Relaxed structures: P6/mmm TaB2(10-11) on Pm-3n Nb3Au(110)

6 cells of TaB2(10-11) on 2 of Nb3Au(110), with [1-210] along [1-11]; the film is strained by −0.1% and −2.5% in the plane and +0.8% along its normal. The learned potential PET-MAD placed the film on the substrate, for up to three pairs of terminations. DFT then relaxed up to 6 Å on each side of the interface, with the rest of the substrate held and the rest of the film rigid, and the same atoms of each slab alone.

The interface (16 Au, 72 B, 48 Nb and 36 Ta atoms), relaxed in r2SCAN+rVV10:
172
Lattice="5.2034 7.3587 0 -5.2034 7.3587 0 0 0 40.32" pbc="T T F"
Nb 0.01 2.635 7.097
Nb -2.594 8.391 7.098
Nb 2.609 8.391 7.098
Nb 0.01 9.994 7.097
Au -2.597 3.74 7.761
Au 2.607 3.74 7.761
Au 0.005 7.292 7.763
Au 0.005 14.651 7.763
Nb 0.004 4.543 8.673
Nb -2.599 6.494 8.671
Nb 2.604 6.494 8.671
Nb 0.004 11.902 8.673
Nb -1.295 1.84 9.611
Nb -3.898 9.198 9.614
Nb -1.295 9.198 9.611
Nb 1.306 9.198 9.614
Nb -2.597 4.645 10.461
Nb 2.606 4.645 10.461
Nb 0.001 6.391 10.466
Nb 0.001 13.75 10.466
Au 0.004 3.677 11.425
Au -2.601 7.359 11.424
Au 2.602 7.359 11.424
Au 0.004 11.035 11.425
Nb 0 0.92 12.333
Nb 0 8.278 12.333
Nb -2.602 10.118 12.333
Nb 2.602 10.118 12.333
Nb -3.903 5.519 13.253
Nb -1.301 5.519 13.253
Nb 1.301 5.519 13.253
Nb 3.902 5.519 13.253
Nb 0 2.76 14.172
Nb -2.602 8.278 14.172
Nb 2.602 8.278 14.172
Nb 0 10.118 14.172
Au 0 0 15.092
Au -2.602 3.679 15.092
Au 2.602 3.679 15.092
Au 0 7.359 15.092
Nb -2.628 6.406 16.045
Nb 2.607 6.423 15.967
Nb 0.036 11.972 16.015
Nb 0.001 4.615 16.052
Nb -1.26 1.887 16.936
Nb -1.333 9.143 16.89
Nb 1.287 9.227 16.948
Nb -3.867 9.16 17.027
Nb 2.577 4.563 17.803
Nb -0.01 6.489 17.799
Nb 0.055 13.945 17.824
Nb -2.55 4.348 17.876
Au 2.692 7.459 18.617
Au -0.201 10.92 18.732
Au 0.056 3.582 18.837
Au -2.539 7.423 18.842
Nb -0.069 8.312 19.799
Nb 2.426 9.809 20.039
Nb 1.398 12.579 20.008
Nb 1.376 5.732 20.219
Nb 0.407 1.11 20.291
Nb -2.613 10.561 20.354
Nb -1.331 5.347 20.511
Nb 4.131 5.904 20.454
B -0.027 7.03 21.7
B 2.163 11.198 21.99
B 1.212 2.492 22.119
B 2.883 4.946 22.091
B 4.628 7.443 22.164
B 0.356 8.663 22.16
B -1.353 6.28 22.474
Ta -1.974 8.448 22.516
Ta -0.246 10.938 22.462
Ta -1.145 2.4 22.56
Ta -3.756 6.075 22.6
Ta 2.253 7.284 22.578
B 1.717 9.584 22.623
Ta 0.595 4.812 22.689
B -4.392 8.319 22.771
B -2.644 10.744 22.788
B -0.962 13.234 22.812
B -1.743 4.683 22.856
B 2.62 8.917 24.223
B -1.692 10.113 24.194
B 0.014 12.565 24.211
B -0.845 3.989 24.298
B 0.897 6.447 24.312
B -3.447 7.677 24.258
Ta 2.004 11.173 24.547
Ta 1.144 2.57 24.601
Ta 2.865 5.044 24.584
Ta 4.596 7.502 24.587
Ta 0.272 8.733 24.589
Ta -1.468 6.272 24.689
B -1.253 2.433 24.935
B -3.864 6.118 24.938
B 2.215 7.355 24.939
B -2.091 8.558 24.898
B -0.376 11.015 24.897
B 0.492 4.892 24.994
B -0.325 1.79 26.335
B 1.42 4.235 26.345
B -2.928 5.464 26.33
B 3.152 6.697 26.334
B -1.184 7.936 26.336
B 0.549 10.37 26.303
Ta -0.962 4.072 26.718
Ta 0.778 6.54 26.718
Ta -3.567 7.758 26.699
Ta 2.51 8.983 26.694
Ta -1.825 10.207 26.678
Ta -0.105 12.663 26.691
B 1 2.697 27.037
B 2.735 5.15 27.037
B -1.601 6.377 27.037
B 4.469 7.603 27.037
B 0.133 8.83 27.037
B 1.867 11.283 27.037
B -0.69 5.732 28.431
B 1.045 8.185 28.431
B -3.292 9.411 28.431
B 2.779 10.638 28.431
B -1.557 11.864 28.431
B 0.177 14.317 28.431
Ta -0.468 1.895 28.779
Ta 1.267 4.348 28.779
Ta -3.069 5.574 28.779
Ta 3.001 6.801 28.779
Ta -1.335 8.027 28.779
Ta 0.4 10.48 28.779
B -1.107 4.188 29.128
B 0.627 6.641 29.128
B -3.709 7.867 29.128
B 2.361 9.093 29.128
B -1.975 10.32 29.128
B -0.24 12.773 29.128
B -0.174 3.528 30.518
B 1.56 5.981 30.518
B -2.776 7.207 30.518
B 3.295 8.434 30.518
B -1.041 9.66 30.518
B 0.693 12.113 30.518
Ta -0.815 5.82 30.858
Ta 0.92 8.273 30.858
Ta -3.417 9.5 30.858
Ta 2.654 10.726 30.858
Ta -1.682 11.953 30.858
Ta 0.052 14.405 30.858
B -0.564 1.964 31.201
B 1.171 4.417 31.201
B -3.165 5.644 31.201
B 2.905 6.87 31.201
B -1.431 8.097 31.201
B 0.304 10.55 31.201
Ta -0.297 3.616 32.849
Ta 1.438 6.069 32.849
Ta -2.898 7.296 32.849
Ta 3.172 8.522 32.849
Ta -1.164 9.749 32.849
Ta 0.57 12.201 32.849
B 0.332 1.333 32.902
B 2.067 3.786 32.902
B -2.269 5.012 32.902
B 3.801 6.239 32.902
B -0.535 7.465 32.902
B 1.2 9.918 32.902
B -0.874 5.865 33.268
B 0.86 8.318 33.268
B -3.476 9.544 33.268
B 2.594 10.77 33.268
B -1.742 11.997 33.268
B -0.007 14.45 33.268

The strained slab of P6/mmm TaB2(10-11) alone (72 B and 36 Ta atoms), relaxed in r2SCAN+rVV10:
108
Lattice="5.2034 7.3587 0 -5.2034 7.3587 0 0 0 25.6" pbc="T T F"
B 2.921 5.033 7.248
B 1.188 2.577 7.252
B -1.413 6.26 7.251
B 4.659 7.485 7.251
B 0.321 8.708 7.252
B 2.056 11.164 7.25
B -1.758 4.666 7.539
B 1.71 9.571 7.54
B -2.626 10.798 7.538
B -0.89 13.249 7.535
B -0.021 7.116 7.572
B -4.358 8.343 7.572
Ta -1.137 2.384 7.684
Ta 0.599 4.832 7.684
Ta -3.736 6.06 7.684
Ta 2.337 7.29 7.684
Ta -2.001 8.517 7.686
Ta -0.269 10.967 7.682
B -0.857 4.026 9.339
B 0.875 6.48 9.333
B -3.461 7.707 9.334
B 2.612 8.932 9.339
B -1.724 10.158 9.339
B 0.01 12.61 9.338
Ta 1.132 2.62 9.677
Ta 2.866 5.072 9.679
Ta -1.471 6.298 9.677
Ta 4.6 7.524 9.677
Ta 0.264 8.752 9.678
Ta 1.999 11.205 9.679
B -1.244 2.46 10.007
B 0.492 4.913 10.005
B -3.844 6.139 10.005
B 2.226 7.365 10.005
B -2.111 8.592 10.007
B -0.375 11.045 10.005
B -0.306 1.804 11.399
B 1.428 4.258 11.399
B -2.909 5.484 11.4
B 3.162 6.71 11.4
B -1.174 7.936 11.399
B 0.561 10.39 11.4
Ta -0.945 4.091 11.769
Ta 0.789 6.544 11.769
Ta -3.547 7.77 11.769
Ta 2.524 8.996 11.77
Ta -1.812 10.223 11.769
Ta -0.077 12.676 11.769
B 1.014 2.711 12.107
B 2.749 5.164 12.107
B -1.587 6.391 12.107
B 4.483 7.617 12.107
B 0.147 8.844 12.107
B 1.882 11.296 12.107
B -0.676 5.746 13.501
B 1.059 8.199 13.501
B -3.277 9.425 13.501
B 2.793 10.652 13.501
B -1.543 11.878 13.501
B 0.192 14.331 13.501
Ta -0.453 1.909 13.849
Ta 1.281 4.362 13.849
Ta -3.055 5.588 13.849
Ta 3.016 6.815 13.849
Ta -1.32 8.041 13.849
Ta 0.414 10.494 13.849
B -1.093 4.202 14.198
B 0.641 6.654 14.198
B -3.695 7.881 14.198
B 2.376 9.107 14.198
B -1.96 10.334 14.198
B -0.226 12.787 14.198
B -0.16 3.542 15.588
B 1.575 5.995 15.588
B -2.762 7.221 15.588
B 3.309 8.448 15.588
B -1.027 9.674 15.588
B 0.707 12.127 15.588
Ta -0.801 5.834 15.928
Ta 0.934 8.287 15.928
Ta -3.402 9.514 15.928
Ta 2.668 10.74 15.928
Ta -1.668 11.967 15.928
Ta 0.067 14.419 15.928
B -0.549 1.978 16.271
B 1.185 4.431 16.271
B -3.151 5.658 16.271
B 2.92 6.884 16.271
B -1.417 8.111 16.271
B 0.318 10.564 16.271
Ta -0.283 3.63 17.919
Ta 1.452 6.083 17.919
Ta -2.884 7.31 17.919
Ta 3.187 8.536 17.919
Ta -1.15 9.763 17.919
Ta 0.585 12.216 17.919
B 0.347 1.347 17.972
B 2.081 3.8 17.972
B -2.255 5.026 17.972
B 3.816 6.253 17.972
B -0.521 7.479 17.972
B 1.214 9.932 17.972
B -0.86 5.879 18.338
B 0.874 8.332 18.338
B -3.462 9.558 18.338
B 2.609 10.784 18.338
B -1.727 12.011 18.338
B 0.007 14.464 18.338

The interface (16 Au, 72 B, 48 Nb and 36 Ta atoms), relaxed in r2SCAN+rVV10:
172
Lattice="5.2034 7.3587 0 -5.2034 7.3587 0 0 0 40.32" pbc="T T F"
Au -0.003 7.283 6.887
Au -0.003 14.642 6.887
Nb 0.008 4.441 7.729
Nb -2.602 6.588 7.688
Nb 2.602 6.588 7.688
Nb 0.008 11.8 7.729
Nb -1.3 1.847 8.655
Nb 1.298 1.841 8.657
Nb -1.3 9.205 8.655
Nb 1.297 9.199 8.657
Nb -2.601 4.619 9.271
Nb 2.602 4.619 9.271
Nb -0.002 6.332 9.45
Nb -0.002 13.69 9.45
Au 0 3.682 10.447
Au -2.603 7.32 10.436
Au 2.601 7.32 10.436
Au 0 11.04 10.447
Nb -0.002 0.894 11.287
Nb -0.002 8.252 11.287
Nb -2.604 10.152 11.254
Nb 2.599 10.152 11.254
Nb -3.903 5.519 12.231
Nb -1.301 5.519 12.231
Nb 1.301 5.519 12.231
Nb 3.902 5.519 12.231
Nb 0 2.76 13.151
Nb -2.602 8.278 13.151
Nb 2.602 8.278 13.151
Nb 0 10.118 13.151
Au 0 0 14.07
Au -2.602 3.679 14.07
Au 2.602 3.679 14.07
Au 0 7.359 14.07
Nb 0 4.599 14.99
Nb -2.602 6.439 14.99
Nb 2.602 6.439 14.99
Nb 0 11.958 14.99
Nb -1.335 9.141 15.795
Nb 1.303 1.876 15.915
Nb 1.301 9.158 15.936
Nb 3.901 9.185 15.923
Nb -2.57 4.55 16.777
Nb 2.543 4.615 16.838
Nb 0.004 6.444 16.817
Nb -0.059 13.852 16.784
Au -0.19 10.958 17.638
Au -2.547 7.336 17.731
Au 0.008 3.86 17.861
Au 2.594 7.256 17.887
Nb 0.072 8.281 18.54
Nb -2.765 9.914 18.521
Nb -0.028 1.056 18.593
Nb 2.718 10.094 18.557
Nb 1.285 12.745 18.982
Nb -1.383 5.662 19.836
Nb 4.311 6.395 20.081
Au 0.767 10.551 20.343
Nb 1.046 6.025 20.465
Au -2.252 11.499 20.481
Nb -0.386 3.034 20.634
Nb -3.493 7.405 20.672
Nb 2.568 8.34 20.677
Nb -1.291 8.88 20.755
B -0.382 4.879 22.158
B 0.437 13.476 22.292
B 1.335 7.346 22.393
B 3.132 9.78 22.383
B -1.2 10.939 22.372
B -2.966 8.574 22.466
Ta -2.772 4.712 22.624
Ta -0.178 1.017 22.809
Ta 1.592 3.484 22.811
Ta 3.303 5.959 22.81
Ta -1.024 7.108 22.791
Ta 0.727 9.613 22.897
B -0.764 3.333 22.992
B 0.937 5.768 22.959
B -3.427 6.995 23.036
B 0.083 11.908 22.969
B 2.668 8.244 23.071
B -1.631 9.437 23.09
B -2.472 6.316 24.437
B 0.145 2.665 24.464
B 1.868 5.109 24.46
B 3.609 7.568 24.488
B -0.719 8.775 24.502
B 1.011 11.264 24.452
Ta -0.493 4.939 24.765
Ta 1.252 7.38 24.815
Ta -3.093 8.614 24.845
Ta 2.992 9.86 24.818
Ta -1.348 11.066 24.837
Ta 0.374 13.533 24.813
B -2.869 4.784 25.128
B -0.271 1.115 25.173
B 1.469 3.558 25.165
B 3.202 6.004 25.163
B -1.145 7.224 25.172
B 0.597 9.706 25.196
B -1.946 4.151 26.542
B -0.217 6.593 26.552
B -4.55 7.823 26.559
B 1.523 9.051 26.556
B -2.818 10.281 26.562
B -1.083 12.732 26.561
Ta 0.006 2.757 26.914
Ta 1.735 5.209 26.913
Ta -2.591 6.427 26.915
Ta 3.473 7.66 26.919
Ta -0.859 8.886 26.936
Ta 0.879 11.347 26.916
B -0.63 5.052 27.257
B 1.105 7.505 27.257
B -3.231 8.732 27.257
B 2.839 9.958 27.257
B -1.497 11.184 27.257
B 0.238 13.637 27.257
B 0.282 4.407 28.652
B 2.016 6.86 28.652
B -2.32 8.087 28.652
B 3.751 9.313 28.652
B -0.585 10.54 28.652
B 1.149 12.993 28.652
Ta -2.097 4.25 29
Ta -0.363 6.703 29
Ta -4.699 7.929 29
Ta 1.371 9.156 29
Ta -2.965 10.382 29
Ta -1.23 12.835 29
B -0.136 2.863 29.348
B 1.599 5.316 29.348
B -2.737 6.543 29.348
B 3.333 7.769 29.348
B -1.003 8.995 29.348
B 0.732 11.448 29.348
B 0.798 2.204 30.738
B 2.532 4.657 30.738
B -1.804 5.883 30.738
B 4.266 7.109 30.738
B -0.07 8.336 30.738
B 1.665 10.789 30.738
Ta 0.157 4.496 31.079
Ta 1.891 6.949 31.079
Ta -2.445 8.175 31.079
Ta 3.626 9.402 31.079
Ta -0.71 10.628 31.079
Ta 1.024 13.081 31.079
B 0.408 0.64 31.422
B 2.143 3.093 31.422
B -2.194 4.319 31.422
B 3.877 5.546 31.422
B -0.459 6.772 31.422
B 1.275 9.225 31.422
Ta 0.675 2.292 33.07
B -1.298 3.688 33.123
Ta 2.409 4.745 33.07
Ta -1.927 5.971 33.07
B 0.437 6.141 33.123
Ta 4.144 7.198 33.07
B -3.899 7.367 33.123
Ta -0.192 8.424 33.07
B 2.171 8.594 33.123
B -2.165 9.82 33.123
Ta 1.542 10.877 33.07
B -0.43 12.273 33.123
B 0.097 4.54 33.488
B 1.832 6.993 33.488
B -2.504 8.219 33.488
B 3.566 9.446 33.488
B -0.77 10.672 33.488
B 0.965 13.125 33.488

The interface (16 Au, 72 B, 48 Nb and 36 Ta atoms), relaxed in r2SCAN+rVV10:
172
Lattice="5.2034 7.3587 0 -5.2034 7.3587 0 0 0 40.32" pbc="T T F"
Nb -1.297 1.834 7.098
Nb -3.892 9.195 7.097
Nb -1.297 9.193 7.098
Nb 1.312 9.195 7.097
Nb -2.59 4.609 7.855
Nb 2.613 4.609 7.855
Nb 0.006 6.423 7.853
Nb 0.006 13.782 7.853
Au 0.01 3.734 8.592
Au -2.598 7.295 8.596
Au 2.606 7.295 8.596
Au 0.01 11.092 8.592
Nb 0.005 0.901 9.557
Nb 0.005 8.259 9.557
Nb -2.593 10.134 9.558
Nb 2.61 10.134 9.558
Nb -3.898 5.517 10.495
Nb -1.294 5.516 10.492
Nb 1.306 5.517 10.495
Nb -1.294 12.875 10.492
Nb 0.001 2.775 11.363
Nb -2.602 8.264 11.362
Nb 2.601 8.264 11.362
Nb 0.001 10.134 11.363
Au 0 0 12.318
Au -2.602 3.679 12.318
Au 2.602 3.679 12.318
Au 0 7.359 12.318
Nb 0 4.599 13.238
Nb -2.602 6.439 13.238
Nb 2.602 6.439 13.238
Nb 0 11.958 13.238
Nb -1.301 1.84 14.158
Nb 1.301 1.84 14.158
Nb -1.301 9.198 14.158
Nb 1.301 9.198 14.158
Nb -2.602 4.599 15.078
Nb 2.602 4.599 15.078
Nb 0 6.439 15.078
Nb 0 13.797 15.078
Au -0.003 3.631 15.944
Au -2.616 7.339 15.995
Au 2.589 7.388 16.01
Au 0.021 11.109 16.032
Nb 0.005 8.385 16.885
Nb -2.537 10.086 16.856
Nb -0.032 0.9 16.973
Nb 2.572 10.105 17.037
Nb -1.305 5.478 17.78
Nb 1.309 5.489 17.753
Nb -3.893 5.556 17.947
Nb 3.91 5.581 17.875
Nb 0.036 2.768 18.611
Nb -2.751 8.317 18.657
Nb 2.62 8.256 18.794
Nb 0.022 10.096 18.787
Au -0.01 7.398 19.51
Au -2.53 10.992 19.611
Au -0.051 0.168 19.849
Au 2.596 10.939 19.832
Nb -0.041 4.456 20.425
Nb 2.265 6.2 20.533
Nb -2.399 6.625 20.468
Nb 0.181 12.213 20.465
B -1.218 2.838 22.087
B -2.111 8.883 22.077
B -3.891 6.421 22.213
B 2.243 7.746 22.248
B 0.587 5.307 22.301
B -0.389 11.356 22.365
Ta 0.736 1.407 22.501
Ta 2.511 3.855 22.536
Ta -0.123 7.525 22.539
Ta -1.891 5.039 22.634
B -0.763 9.756 22.643
Ta 1.6 9.994 22.577
Ta 4.201 6.356 22.657
B 3.598 8.645 22.709
B 0.123 3.706 22.765
B -2.519 7.353 22.777
B 1.88 6.186 22.915
B 0.942 12.257 22.902
B 1.047 3.034 24.228
B 2.787 5.487 24.302
B -1.567 6.712 24.256
B 4.51 7.984 24.27
B 0.149 9.158 24.258
B 1.898 11.603 24.305
Ta -1.312 2.876 24.626
Ta 0.412 5.319 24.638
Ta -3.93 6.555 24.625
Ta 2.142 7.788 24.63
Ta -2.205 8.985 24.603
Ta -0.46 11.446 24.659
B 0.636 1.492 24.932
B 2.372 3.921 24.948
B -0.238 7.611 24.946
B -1.977 5.163 24.982
B 4.101 6.409 24.988
B 1.489 10.052 24.959
B -1.047 4.521 26.365
B 0.684 6.977 26.358
B -3.65 8.209 26.356
B 2.417 9.431 26.365
B -1.921 10.649 26.363
B -0.179 13.108 26.365
Ta 0.915 3.133 26.721
Ta 2.644 5.586 26.733
Ta -1.689 6.81 26.72
Ta 4.383 8.046 26.722
Ta 0.033 9.26 26.724
Ta 1.773 11.714 26.732
B -1.462 2.975 27.065
B 0.273 5.428 27.065
B -4.064 6.655 27.065
B 2.007 7.881 27.065
B -2.329 9.108 27.065
B -0.595 11.56 27.065
B -0.55 2.331 28.46
B 1.184 4.784 28.46
B -3.152 6.01 28.46
B 2.919 7.236 28.46
B -1.418 8.463 28.46
B 0.317 10.916 28.46
Ta -1.195 4.626 28.808
Ta 0.539 7.079 28.808
Ta -3.797 8.305 28.808
Ta 2.274 9.532 28.808
Ta -2.062 10.758 28.808
Ta -0.328 13.211 28.808
B 0.767 3.239 29.156
B 2.501 5.692 29.156
B -1.835 6.918 29.156
B 4.236 8.145 29.156
B -0.101 9.371 29.156
B 1.634 11.824 29.156
B -0.035 0.127 30.546
B 1.7 2.58 30.546
B -2.636 3.806 30.546
B 3.434 5.032 30.546
B -0.902 6.259 30.546
B 0.833 8.712 30.546
Ta -0.675 2.419 30.887
Ta 1.059 4.872 30.887
Ta -3.277 6.098 30.887
Ta 2.794 7.325 30.887
Ta -1.543 8.551 30.887
Ta 0.192 11.004 30.887
B -1.291 4.695 31.23
B 0.443 7.148 31.23
B -3.893 8.375 31.23
B 2.178 9.601 31.23
B -2.159 10.828 31.23
B -0.424 13.28 31.23
Ta 1.577 2.668 32.878
B -0.395 4.064 32.931
Ta 3.312 5.121 32.878
Ta -1.025 6.347 32.878
B 1.339 6.517 32.931
Ta 5.046 7.574 32.878
B -2.997 7.743 32.931
Ta 0.71 8.8 32.878
B 3.074 8.97 32.931
B -1.263 10.196 32.931
Ta 2.445 11.253 32.878
B 0.472 12.649 32.931
B -0.735 2.463 33.296
B 1 4.916 33.296
B -3.337 6.143 33.296
B 2.734 7.369 33.296
B -1.602 8.595 33.296
B 0.132 11.048 33.296
